Relaxed surfaces of WSc2Al3 (P4332)

Miller indices refer to the conventional cell with roughly a = 7.6 Å. A slab's termination, or an adsorbate's site, needn't be the most stable one. Unless it was free, the lattice is the bulk crystal's, which may come from another functional.

A (110) slab (24 Al, 16 Sc and 8 W atoms), relaxed in r2SCAN with the first 24 atoms held:
48
Lattice="7.5763 0 0 0 10.7145 0 0 0 24.3095" pbc="T T F"
W 4.735 0 10.163
W 0.947 2.679 10.163
Al 4.735 5.426 10.163
Al 0.947 7.967 10.163
Al 6.629 1.339 11.434
Sc 1.846 5.357 11.434
Sc 3.836 8.036 11.434
Sc 1.942 0.068 11.502
Sc 3.74 2.611 11.502
Al 6.678 4.052 11.468
W 6.629 6.697 11.502
Al 6.581 9.341 11.468
Al 4.687 0.034 12.807
Al 0.996 2.644 12.807
Al 4.784 5.392 12.876
Al 0.899 8.002 12.876
Sc 0.048 0 14.249
W 2.841 1.339 14.181
Sc 5.634 2.679 14.249
Al 2.89 3.984 14.215
Sc 7.528 5.425 14.181
Al 2.841 6.697 14.249
Sc 5.73 7.968 14.181
Al 2.793 9.409 14.215
Al 5.002 0.102 7.632
Al 0.68 2.577 7.632
Al 4.792 5.319 7.573
Al 0.89 8.075 7.573
W 2.841 6.697 8.744
Al 2.841 1.339 8.914
Al 2.81 4.08 8.897
Sc 0.101 5.384 8.891
Sc 5.581 8.009 8.891
Al 2.872 9.313 8.897
Sc 7.563 0.03 8.957
Sc 5.695 2.649 8.957
Al 4.749 0.05 15.509
Al 0.933 2.629 15.509
W 4.685 5.377 15.666
W 0.997 8.016 15.666
Sc 1.739 0.016 16.626
Sc 3.944 2.663 16.626
Sc 1.918 5.442 16.649
Sc 3.764 7.951 16.649
W 6.629 1.339 16.716
Al 6.6 3.955 16.783
Al 6.629 6.697 16.753
Al 6.659 9.438 16.783

A (110) slab (48 Al, 32 Sc and 16 W atoms), relaxed in r2SCAN with the first 40 atoms held:
96
Lattice="10.7145 0 0 0 15.1526 0 0 0 25.6145" pbc="T T F"
Al 1.339 0.947 11.434
Sc 8.036 3.74 11.434
Sc 5.357 5.73 11.434
Al 1.339 8.523 11.434
Sc 8.036 11.316 11.434
Sc 5.357 13.306 11.434
Al 4.052 0.899 11.468
W 6.697 0.947 11.502
Al 9.341 0.996 11.468
Sc 2.611 3.836 11.502
Sc 0.068 5.634 11.502
Al 4.052 8.475 11.468
W 6.697 8.523 11.502
Al 9.341 8.572 11.468
Sc 2.611 11.412 11.502
Sc 0.068 13.211 11.502
Al 0.034 2.89 12.807
Al 2.644 6.581 12.807
Al 0.034 10.466 12.807
Al 2.644 14.157 12.807
Al 5.392 2.793 12.876
Al 8.002 6.678 12.876
Al 5.392 10.369 12.876
Al 8.002 14.254 12.876
Sc 5.425 0.048 14.181
Sc 7.968 1.846 14.181
Sc 2.679 1.942 14.249
W 1.339 4.735 14.181
Al 3.984 4.687 14.215
Al 6.697 4.735 14.249
Al 9.409 4.784 14.215
Sc 0 7.528 14.249
Sc 5.425 7.624 14.181
Sc 7.968 9.422 14.181
Sc 2.679 9.518 14.249
W 1.339 12.311 14.181
Al 3.984 12.263 14.215
Al 6.697 12.311 14.249
Al 9.409 12.36 14.215
Sc 0 15.105 14.249
Al 0.221 10.181 7.549
Al 2.457 14.442 7.549
Al 0.085 2.671 7.557
Al 2.594 6.799 7.557
Al 5.296 10.339 7.625
Al 8.097 14.284 7.625
W 6.697 12.311 8.743
Sc 0.014 0.057 8.945
Al 1.339 4.735 8.898
Al 4.093 4.714 8.873
Al 9.3 4.756 8.873
Sc 2.664 9.414 8.945
Al 1.339 12.311 8.924
Al 4.068 12.306 8.894
Al 9.325 12.317 8.894
Sc 2.571 1.893 9
Sc 8.063 2 8.961
W 6.697 4.735 8.969
Sc 5.33 7.47 8.961
Sc 0.108 7.577 9
Sc 7.977 9.683 8.973
Sc 5.416 14.94 8.973
W 10.699 2.835 10.089
W 2.694 6.636 10.089
W 10.679 10.387 10.052
W 2.714 14.236 10.052
Al 5.428 2.834 10.156
Al 7.965 6.637 10.156
Al 5.455 10.476 10.249
Al 7.938 14.147 10.249
Al 0.037 2.836 15.516
Al 2.641 6.635 15.516
Al 0.056 10.411 15.509
Al 2.622 14.212 15.509
W 5.338 2.891 15.642
W 8.055 6.579 15.642
W 5.357 10.48 15.663
W 8.037 14.143 15.663
Sc 2.668 11.2 16.638
Sc 0.011 13.423 16.638
W 1.313 0.933 16.711
Al 6.703 0.909 16.724
Sc 2.647 3.568 16.661
Sc 7.936 3.822 16.658
Sc 5.457 5.648 16.658
Sc 0.032 5.902 16.661
W 1.366 8.537 16.711
Al 6.69 8.562 16.724
Sc 7.942 11.374 16.659
Sc 5.451 13.249 16.659
Al 3.917 0.942 16.808
Al 9.408 0.954 16.773
Al 3.985 8.517 16.773
Al 9.476 8.528 16.808
Al 5.391 2.967 18.156
Al 8.002 6.504 18.156

A (111) slab (36 Al, 24 Sc and 12 W atoms), relaxed in r2SCAN with the first 28 atoms held:
72
Lattice="10.7145 0 0 5.3572 9.279 0 0 0 27.9117" pbc="T T F"
Sc 5.357 3.093 11.713
Sc 10.647 3.132 11.824
Sc 13.393 7.654 11.824
Sc 8.104 7.772 11.824
Al 2.713 1.487 12.343
Al 8.07 1.606 12.343
Al 5.289 6.186 12.343
W 10.714 6.186 12.343
Sc 8.104 4.6 12.862
Sc 13.393 4.718 12.862
Sc 10.647 9.24 12.862
Sc 0 0 12.973
W 2.679 0 14.53
Al 8.104 0 14.53
Al 1.305 2.26 14.53
W 9.375 2.32 14.53
Al 10.68 4.62 14.474
Al 12.088 6.939 14.474
W 4.018 6.959 14.53
Al 6.662 7.019 14.53
Al 9.375 6.999 14.474
Al 4.018 2.28 14.586
Al 6.731 2.34 14.586
Al 5.323 4.659 14.586
Sc 0 0 16.088
Sc 5.289 0.039 16.198
Sc 8.036 4.561 16.198
Sc 2.746 4.679 16.198
Sc 8.15 1.43 7.65
Sc 2.52 1.506 7.65
Sc 5.401 6.343 7.65
W 0 0 7.924
Al 5.49 0.034 7.976
Al 2.641 4.507 7.976
Al 7.94 4.738 7.976
Sc 10.652 2.969 8.624
Sc 13.532 7.74 8.624
Sc 7.96 7.849 8.624
Sc 5.357 3.093 8.758
W 3.989 0.75 9.99
W 8.07 3.08 9.99
W 4.012 5.449 9.99
Al 1.332 0.736 10.139
Al 9.411 0.786 10.139
Al 5.329 7.757 10.139
Al 6.674 0.833 10.226
Al 2.741 3.082 10.226
Al 6.656 5.364 10.226
Al 9.346 5.352 10.271
Al 12.121 5.418 10.271
Al 10.676 7.788 10.271
Al 10.587 3.129 16.714
Al 13.426 7.604 16.714
Al 8.131 7.825 16.714
W 5.357 3.093 16.771
Sc 2.755 1.455 17.291
Sc 8.077 1.659 17.291
Sc 5.239 6.165 17.291
Sc 10.714 6.186 17.308
Al 5.331 1.464 18.786
Al 3.96 3.93 18.786
Al 6.781 3.885 18.786
Al 11.962 3.978 18.838
Al 8.178 6.209 18.838
Al 12.003 8.371 18.838
Al 10.615 1.553 18.927
W 9.344 3.885 18.899
W 13.393 6.15 18.899
Al 14.777 8.416 18.927
W 9.407 8.524 18.899
Al 6.752 8.589 18.927
Sc 10.714 6.186 20.21

A (100) slab (24 Al, 16 Sc and 8 W atoms), relaxed in r2SCAN:
48
Lattice="7.5763 0 0 0 7.5763 0 0 0 29.9566" pbc="T T F"
Sc 3.881 7.354 7.676
Al 6.641 6.483 8.255
Al 2.963 2.85 8.371
W 4.618 4.778 8.357
Al 0.9 0.626 8.497
Sc 2.037 5.616 9.308
Sc 5.641 2.002 9.412
W 2.884 0.917 10.063
Al 6.533 4.705 10.245
Al 4.691 6.579 10.265
Al 0.977 2.686 10.385
Sc 3.861 3.761 11.088
Sc 7.565 0.015 11.305
Al 4.698 1.033 12.049
W 6.638 2.843 12.114
Al 2.754 6.733 12.115
Al 0.925 4.726 12.178
Sc 1.84 1.819 13.078
Sc 5.72 5.65 13.14
Al 6.662 0.956 13.99
Al 4.774 2.886 14.011
W 0.936 6.622 14.043
Al 2.829 4.777 14.072
Sc 7.519 3.829 14.939
Sc 3.73 7.536 15.017
Al 0.986 0.902 15.946
W 4.724 4.743 15.914
Al 6.617 6.587 15.885
Al 2.874 2.832 15.967
Sc 1.932 5.715 16.816
Sc 5.628 1.969 16.878
W 2.85 0.946 17.843
Al 6.542 4.632 17.842
Al 4.713 6.638 17.778
Al 0.91 2.756 17.908
Sc 3.777 3.773 18.652
Sc 0.072 0.027 18.869
Al 4.765 1.102 19.571
Al 0.903 4.786 19.691
Al 2.745 6.66 19.711
W 6.672 2.871 19.894
Sc 1.853 1.786 20.545
Sc 5.825 5.749 20.649
Al 4.688 3.163 21.46
Al 6.751 0.938 21.586
W 0.83 6.586 21.6
Al 2.853 4.881 21.702
Sc 0.093 4.011 22.28

A (311) slab (60 Al, 40 Sc and 20 W atoms), relaxed in r2SCAN with the first 35 atoms held:
120
Lattice="10.7145 0 0 5.3572 17.768 0 0 0 26.2632" pbc="T T F"
Sc 5.357 6.502 11.09
Sc 8.036 15.263 11.148
Sc 10.647 6.482 11.205
Sc 13.461 15.366 11.205
W 2.679 2.423 12.019
Al 8.104 2.423 12.019
Al 5.323 11.317 11.96
Al 10.68 11.297 12.077
Sc 8.104 7.248 12.832
Sc 5.289 16.132 12.832
Sc 2.679 7.351 12.89
Sc 10.714 16.112 12.948
Al 12.02 4.39 13.132
Al 6.731 13.336 13.102
Al 14.732 13.388 13.132
Al 13.427 17.716 13.132
Al 2.713 0.052 13.19
Al 4.018 4.38 13.19
Al 6.731 4.432 13.219
W 9.375 4.442 13.161
Al 5.289 8.884 13.161
W 10.714 8.884 13.161
W 9.375 13.326 13.161
Al 12.02 13.378 13.19
Sc 10.714 1.656 13.374
Sc 13.393 10.417 13.432
Sc 5.289 1.636 13.49
Sc 8.104 10.52 13.49
Al 10.68 6.471 14.245
Al 8.104 15.345 14.303
W 13.393 15.345 14.303
Al 5.323 6.451 14.362
Sc 2.746 2.402 15.116
Sc 10.647 11.286 15.116
Sc 8.036 2.505 15.174
Al 5.414 3.228 7.517
Al 8.173 12.094 7.619
W 13.299 12.086 7.676
Sc 10.54 7.988 8.426
Sc 8.192 16.958 8.358
Al 12.095 5.259 8.502
Sc 5.296 7.955 8.495
Al 8.067 9.676 8.505
Sc 13.268 16.991 8.523
Al 10.843 0.822 8.587
W 5.409 0.923 8.606
W 4.046 5.167 8.591
Al 6.667 5.301 8.642
Al 13.348 9.765 8.638
W 9.363 14.142 8.567
Al 12.038 14.114 8.644
Al 9.447 5.221 8.654
Sc 10.82 11.499 8.741
Al 14.643 14.007 8.692
Al 6.824 14.159 8.734
Sc 2.866 2.455 8.892
Sc 5.162 11.397 8.927
Sc 7.937 2.355 9.003
W 8.054 7.289 9.599
Al 10.667 16.192 9.672
Al 2.713 7.179 9.753
Al 5.335 16.154 9.837
Sc 13.425 12.046 10.52
Sc 5.266 3.218 10.56
Sc 8.057 12.23 10.626
W 9.342 0.46 10.712
Sc 10.715 3.18 10.656
Al 4.037 0.501 10.837
Al 2.754 4.727 10.818
W 3.99 9.217 10.844
Al 6.634 9.219 10.801
Al 1.327 0.437 10.926
Al 6.688 0.419 10.857
Al 8.068 4.944 10.923
Al 9.337 9.181 10.899
Al 12.058 9.236 10.912
Al 10.549 13.746 10.865
W 5.351 13.759 10.855
Sc 5.365 11.292 15.298
Al 12.081 8.499 15.382
Al 9.356 8.565 15.402
Al 8.076 12.827 15.402
Al 12.041 17.334 15.399
Al 10.574 4.026 15.452
W 5.381 4.086 15.545
Al 6.665 8.58 15.483
Al 13.478 13.024 15.498
Al 14.751 17.272 15.485
Al 6.687 17.36 15.471
Sc 2.772 5.716 15.64
W 4.028 8.446 15.641
W 9.338 17.319 15.613
Sc 10.735 14.59 15.676
Sc 8.065 5.519 15.751
Sc 5.266 14.549 15.768
Al 5.316 1.618 16.488
Al 13.448 10.557 16.607
Al 10.655 1.588 16.673
W 8.1 10.488 16.7
Sc 5.362 6.453 17.205
Sc 7.937 15.418 17.311
Sc 10.655 6.295 17.446
Sc 13.584 15.333 17.42
Al 3.847 3.673 17.571
Al 6.749 3.561 17.701
W 9.308 3.632 17.683
Al 1.274 3.711 17.688
Al 2.486 7.917 17.705
Al 8.093 7.976 17.682
Al 6.705 12.452 17.717
Al 9.48 12.537 17.67
W 4.085 12.596 17.719
W 5.413 16.837 17.718
Al 10.839 16.95 17.736
Sc 2.543 0.787 17.809
Sc 5.376 9.795 17.837
Al 12.13 12.512 17.816
Sc 10.582 9.709 17.873
Sc 8.216 0.872 17.969
Al 5.422 14.537 18.819

A (210) slab (48 Al, 32 Sc and 16 W atoms), relaxed in r2SCAN:
96
Lattice="7.5763 0 0 0 16.9411 0 0 0 29.2132" pbc="T T F"
Al 2.841 2.018 7.551
Sc 0.164 3.107 8.068
W 1.096 0.327 8.322
W 2.815 4.507 8.308
Al 4.976 9.052 8.286
Sc 5.487 5.809 8.83
Sc 1.896 14.538 8.909
Al 2.822 7.011 9.124
Al 6.654 15.68 9.058
Al 4.713 3.035 9.161
Al 0.753 11.687 9.185
Sc 3.716 16.88 9.63
Sc 7.544 8.536 9.71
Al 0.937 5.387 9.885
Al 6.773 1.223 9.995
Al 4.813 14.027 10.002
Al 2.833 9.681 10.129
Sc 1.889 2.535 10.327
Sc 5.666 10.938 10.499
W 4.776 8.043 10.571
W 6.636 3.753 10.713
Al 1.041 16.514 10.825
Al 2.775 12.337 10.939
Sc 3.804 5.026 11.098
Sc 0.046 13.575 11.353
Al 6.548 6.292 11.546
W 0.875 10.584 11.5
Al 4.821 2.105 11.718
W 2.875 14.836 11.659
Sc 1.903 7.661 12.096
Sc 5.678 16.091 12.176
Al 6.572 8.906 12.397
Al 0.867 4.594 12.473
Al 2.899 0.358 12.58
Al 4.726 13.158 12.552
Sc 3.686 10.086 12.949
Sc 7.557 1.751 12.982
Al 4.646 7.254 13.205
Al 6.669 11.478 13.335
Al 2.855 2.927 13.4
Al 0.954 15.59 13.373
Sc 5.727 4.157 13.692
Sc 1.8 12.76 13.766
Al 0.97 9.731 14.068
W 4.739 1.25 14.22
Al 2.815 5.516 14.154
W 6.58 13.996 14.237
Sc 0.019 6.759 14.595
Sc 3.807 15.265 14.618
W 0.951 3.832 14.993
W 2.792 8.027 14.976
Al 4.758 12.293 15.145
Al 6.603 16.507 15.06
Sc 5.588 9.264 15.448
Sc 1.939 0.926 15.521
Al 6.643 2.156 15.813
Al 4.742 6.434 15.84
Al 2.88 10.546 15.878
Al 0.858 14.769 16.008
Sc 3.768 3.332 16.231
Sc 7.474 11.938 16.264
Al 6.687 4.724 16.633
Al 4.655 0.489 16.741
Al 0.938 8.866 16.661
Al 2.783 13.117 16.817
Sc 1.889 5.933 17.037
Sc 5.691 14.362 17.117
Al 1.032 2.977 17.495
W 6.663 7.187 17.554
W 4.664 11.439 17.713
Al 2.76 15.732 17.667
Sc 3.835 8.449 17.86
Sc 0.016 0.057 18.115
Al 6.564 9.686 18.274
Al 4.829 5.51 18.388
W 2.848 1.329 18.5
W 0.988 13.98 18.643
Sc 1.878 11.085 18.714
Sc 5.677 2.547 18.886
Al 6.621 12.342 19.084
Al 2.985 3.859 19.218
Al 1.025 7.996 19.211
Al 4.725 16.636 19.329
Sc 3.756 13.487 19.503
Sc 7.504 5.143 19.583
Al 4.541 10.336 20.028
Al 0.925 2.047 20.052
Al 6.61 15.013 20.089
Al 2.866 6.344 20.156
Sc 5.684 7.485 20.304
Sc 1.699 16.215 20.383
W 6.604 0.575 20.905
W 4.884 4.755 20.892
Al 1.187 12.971 20.927
Sc 3.952 1.975 21.146
Al 6.629 3.065 21.663

A (211) slab (48 Al, 32 Sc and 16 W atoms), relaxed in r2SCAN:
96
Lattice="10.7145 0 0 0 13.1225 0 0 0 27.2324" pbc="T T F"
Al 2.885 10.692 7.236
Al 5.396 3.782 7.449
Sc 5.365 8.584 7.673
Sc 5.331 12.266 7.652
Al 1.435 5.973 8.2
Al 6.723 6.046 8.247
W 4.086 5.88 8.271
Al 9.423 6.03 8.307
W 5.415 1.677 8.913
Sc 2.797 0.054 9.046
Al 0.122 1.699 9.002
Sc 2.804 3.329 8.996
Al 2.856 8.116 9.028
W 8.043 8.195 9.021
Sc 7.946 3.256 9.113
Sc 7.971 0.133 9.228
W 4.007 10.452 9.456
Al 6.664 10.338 9.725
Al 9.275 10.349 9.784
Al 1.46 10.389 9.905
Sc 5.44 7.625 10.419
Sc 5.25 4.351 10.526
Al 2.768 5.9 10.538
Sc 10.593 7.72 10.459
Al 5.292 12.61 10.486
Sc 0.007 4.369 10.602
Al 8.06 6.1 10.601
Al 10.67 12.614 10.654
Al 4.007 1.731 11.246
W 9.343 1.707 11.156
Al 6.662 1.683 11.267
Al 1.309 1.681 11.381
Sc 8.062 8.675 12.004
Al 5.177 10.363 11.975
W 10.672 10.381 12.001
W 2.603 3.832 12.144
Al 8.073 3.846 12.089
Sc 2.629 8.829 12.097
Sc 2.644 11.949 12.09
Sc 8.032 12.074 12.121
Al 3.982 5.947 12.935
Al 1.283 5.999 12.853
W 9.366 5.984 12.88
Al 6.713 6.025 12.967
Al 10.632 8.202 13.547
Al 8.062 1.594 13.554
Sc 5.209 3.307 13.641
Sc 10.669 3.325 13.594
Sc 5.311 13.079 13.639
Sc 10.566 13.096 13.592
Al 2.704 1.687 13.678
Al 5.275 8.201 13.685
Al 1.356 10.378 14.266
Al 9.339 10.457 14.297
W 4.009 10.419 14.352
Al 6.64 10.404 14.379
Sc 2.675 4.329 15.111
Sc 8.001 4.454 15.143
Sc 7.986 7.574 15.135
Al 2.716 12.557 15.143
W 7.961 12.571 15.088
W 5.315 6.022 15.232
Sc 2.704 7.728 15.229
Al 10.534 6.04 15.257
Al 6.667 1.599 15.852
Al 9.364 1.55 15.986
Al 1.305 1.597 15.965
W 3.986 1.574 16.077
Al 5.313 3.789 16.578
Al 2.703 10.303 16.632
Sc 5.364 12.034 16.631
Al 10.649 3.794 16.747
Al 8.125 10.503 16.694
Sc 10.607 12.053 16.707
Sc 5.236 8.683 16.773
Sc 0.082 8.778 16.814
Al 6.818 6.015 17.327
Al 3.918 6.055 17.448
Al 1.307 6.066 17.508
W 9.365 5.951 17.776
Sc 2.614 3.148 18.004
Sc 2.589 0.024 18.119
Al 5.479 1.582 18.231
Sc 8.154 3.227 18.187
W 2.686 8.208 18.211
Al 8.213 8.287 18.204
Sc 8.162 13.074 18.236
W 0.058 1.603 18.319
Al 4.066 10.373 18.925
Al 1.366 10.357 18.986
Al 6.792 10.43 19.032
W 9.444 10.523 18.962
Sc 10.689 4.137 19.581
Sc 0.008 7.819 19.559
Al 0.039 12.621 19.784
Al 8.242 5.712 19.996

A (221) slab (60 Al, 40 Sc and 20 W atoms), relaxed in r2SCAN with the first 42 atoms held:
120
Lattice="10.7145 0 0 5.3572 16.0717 0 0 0 27.2275" pbc="T T F"
Al 2.747 5.804 11.57
W 8.036 5.804 11.57
Al 8.07 13.782 11.586
Al 13.427 13.897 11.554
Sc 13.393 10.647 11.933
Sc 8.104 10.76 11.901
Al 9.375 3.594 12.136
Al 1.374 3.537 12.153
W 4.018 3.571 12.201
Al 6.662 3.629 12.185
Sc 10.647 12.455 12.501
Sc 5.357 12.523 12.597
Al 10.68 1.305 12.784
Al 5.289 9.375 12.833
W 10.714 9.375 12.833
Al 5.323 1.374 12.881
Sc 5.357 6.227 13.068
Sc 10.647 6.295 13.164
Al 6.662 15.122 13.48
Al 9.375 15.156 13.529
Al 12.088 15.213 13.512
W 14.732 15.179 13.464
Sc 13.393 8.104 13.732
Sc 8.104 7.991 13.764
Al 2.713 4.854 14.111
Al 8.07 4.968 14.079
W 8.036 12.947 14.095
Al 13.462 12.947 14.095
Sc 2.746 1.831 14.427
Sc 8.036 1.718 14.459
W 4.018 10.714 14.727
Al 9.375 10.737 14.662
Al 12.088 10.68 14.678
Al 6.662 10.772 14.71
Sc 5.289 3.526 15.026
Sc 10.714 3.594 15.122
Al 10.68 8.448 15.309
W 5.357 0.446 15.358
Al 10.646 0.446 15.358
Al 5.323 8.517 15.406
Sc 5.357 13.37 15.594
Sc 10.647 13.438 15.69
Sc 5.17 14.12 7.675
Sc 10.683 14.291 7.711
W 5.311 10.967 7.816
Al 10.696 11.004 7.831
Al 5.399 3.097 7.952
Al 10.712 3.424 7.978
Sc 10.743 8.068 8.247
Sc 5.327 8.244 8.316
Al 6.647 0.803 8.421
Al 9.367 0.811 8.547
Al 1.406 0.891 8.479
W 4.008 0.872 8.467
Sc 7.906 10.026 8.706
Sc 13.509 9.929 8.767
Al 2.57 6.707 9.004
Al 8.1 6.779 9.003
Al 8.02 14.739 9.043
W 13.415 14.758 9.025
Sc 2.738 3.422 9.38
Sc 8.099 3.637 9.493
W 9.356 12.48 9.533
Al 6.677 12.468 9.604
Al 14.705 12.483 9.617
Al 12.005 12.595 9.733
Sc 5.384 5.372 10.114
Sc 10.672 5.374 10.13
W 10.71 2.293 10.217
Al 5.294 10.276 10.307
Al 5.26 2.146 10.373
Al 10.67 10.35 10.402
Sc 10.673 15.138 10.511
Sc 5.257 15.163 10.64
W 4.031 8.018 10.853
Al 6.667 8.01 10.993
Al 9.355 8.043 10.996
Al 12.091 8.074 10.974
Sc 8.11 0.774 11.245
Sc 2.718 0.958 11.196
W 9.4 6.233 15.987
Al 12.028 6.197 15.983
Al 4.034 6.25 16.021
Al 6.745 6.346 16.037
Sc 13.431 15.279 16.235
Sc 8.106 15.141 16.317
Al 8.113 4.024 16.561
Al 8.126 12.173 16.588
Al 13.429 11.951 16.651
W 2.682 4.092 16.868
Sc 13.451 9.077 16.925
Sc 8.124 8.889 17
Al 4.004 1.805 17.099
Al 6.796 1.772 17.091
Al 1.332 1.783 17.202
W 9.386 1.786 17.386
Sc 5.2 10.743 17.639
Sc 10.686 10.818 17.828
Al 10.768 15.587 17.836
Al 10.579 7.574 17.907
Sc 10.702 4.403 18.015
W 5.321 7.532 17.991
Al 5.372 15.621 17.951
Sc 5.341 4.581 18.089
W 9.407 13.491 18.443
Al 12.088 13.424 18.527
Al 6.753 13.46 18.536
Sc 2.759 6.325 18.623
Al 14.732 13.369 18.595
Sc 7.966 6.375 18.718
Al 8.023 3.244 19.082
W 13.352 11.105 19.102
Al 8.142 11.234 19.125
Sc 8.182 0.124 19.186
Al 2.764 2.957 19.193
Sc 8.151 15.953 19.293
Al 6.756 8.901 19.622
Al 3.965 8.979 19.626
W 9.319 9.002 19.62
Al 11.964 8.985 19.692

A (310) slab (60 Al, 40 Sc and 20 W atoms), relaxed in r2SCAN:
120
Lattice="7.5763 0 0 0 23.9583 0 0 0 26.8792" pbc="T T F"
Al 2.851 6.017 7.507
W 6.522 0.174 7.581
Sc 4.095 1.39 7.994
W 4.648 4.342 8.146
Sc 5.854 6.982 8.114
Al 4.537 16.005 8.137
Al 4.895 22.32 8.088
Al 4.865 10.096 8.171
Sc 3.674 13.024 8.274
Sc 5.702 19.056 8.252
Al 6.583 2.505 8.644
Al 2.855 8.394 8.697
Al 6.57 14.258 8.725
Al 2.77 20.143 8.828
Al 0.956 18.417 9.135
Al 0.906 0.66 9.193
Sc 1.955 3.716 9.238
W 1.012 6.694 9.246
Al 0.94 12.577 9.202
Sc 1.693 15.557 9.224
Sc 7.535 21.834 9.233
Sc 0.054 9.454 9.334
W 6.565 16.758 9.647
W 2.873 10.789 9.741
Al 6.672 4.851 9.825
Al 2.885 22.725 9.993
W 4.731 20.885 10.213
Sc 5.754 0.008 10.305
Al 4.633 3.153 10.438
Sc 3.757 5.943 10.431
Sc 3.916 17.93 10.438
Al 4.717 9.026 10.592
Sc 5.585 11.918 10.569
Al 4.763 14.977 10.563
Al 2.837 1.251 11.038
Al 6.574 19.121 10.971
Al 6.722 7.244 11.064
Al 2.834 13.086 11.097
Al 1.053 5.377 11.57
Sc 1.849 8.402 11.59
Al 0.939 11.262 11.579
Al 0.825 17.27 11.571
W 0.966 23.434 11.584
Sc 0.075 2.442 11.677
Sc 7.488 14.456 11.691
Sc 1.899 20.449 11.67
Al 6.605 21.634 12.032
W 2.86 3.578 12.327
W 6.63 9.571 12.322
Al 2.822 15.548 12.298
Al 4.696 19.851 12.743
Sc 3.827 10.824 12.834
Sc 5.734 16.689 12.813
Sc 3.755 22.676 12.792
Al 4.734 1.83 12.857
Sc 5.641 4.765 12.907
W 4.699 13.745 12.877
Al 4.787 7.791 12.955
Al 6.674 0.033 13.388
Al 6.592 11.965 13.41
Al 2.885 5.957 13.491
Al 2.804 17.983 13.469
Al 0.999 22.157 13.925
Sc 1.853 1.225 13.972
Al 0.946 4.16 14.022
W 0.911 16.203 14.002
Sc 0.038 19.124 14.045
Sc 7.543 7.272 14.087
Al 0.908 10.097 14.137
Sc 1.946 13.258 14.066
W 6.648 2.412 14.552
Al 6.611 14.4 14.582
W 2.842 20.377 14.557
Al 2.817 8.314 14.847
Sc 3.863 3.548 15.202
Sc 5.687 9.498 15.209
Sc 3.7 15.492 15.188
Al 4.841 0.613 15.309
W 4.754 6.514 15.295
Al 4.613 12.678 15.308
Al 4.727 18.686 15.3
Sc 5.637 21.546 15.289
Al 6.625 4.739 15.841
Al 6.622 16.862 15.782
Al 2.934 22.704 15.815
Al 2.785 10.827 15.908
Al 0.975 14.971 16.316
Sc 1.797 18.03 16.31
Al 0.929 20.922 16.288
Sc 7.545 0.046 16.448
Al 0.845 2.837 16.442
Sc 0.127 12.018 16.441
Sc 1.966 5.982 16.575
W 0.942 9.063 16.666
Al 6.673 7.223 16.887
Al 2.884 1.139 17.054
W 6.661 19.159 17.139
W 2.777 13.189 17.232
Sc 3.842 20.494 17.545
Sc 5.743 2.273 17.641
Sc 3.746 8.114 17.646
W 4.8 23.253 17.633
Al 4.694 5.329 17.686
Al 4.744 11.531 17.744
Sc 5.481 14.391 17.655
Al 4.728 17.371 17.677
Al 6.558 9.805 18.051
Al 2.795 3.485 18.235
Al 2.781 15.69 18.154
Al 6.643 21.554 18.182
Sc 1.914 10.892 18.627
Sc 7.462 16.924 18.605
W 0.859 1.647 18.733
Al 0.749 13.943 18.743
Al 1.077 19.852 18.708
Al 1.107 7.628 18.791
Sc 2.066 22.966 18.765
Sc 0.307 4.6 18.885
W 2.734 5.816 19.298
Al 6.639 23.931 19.372
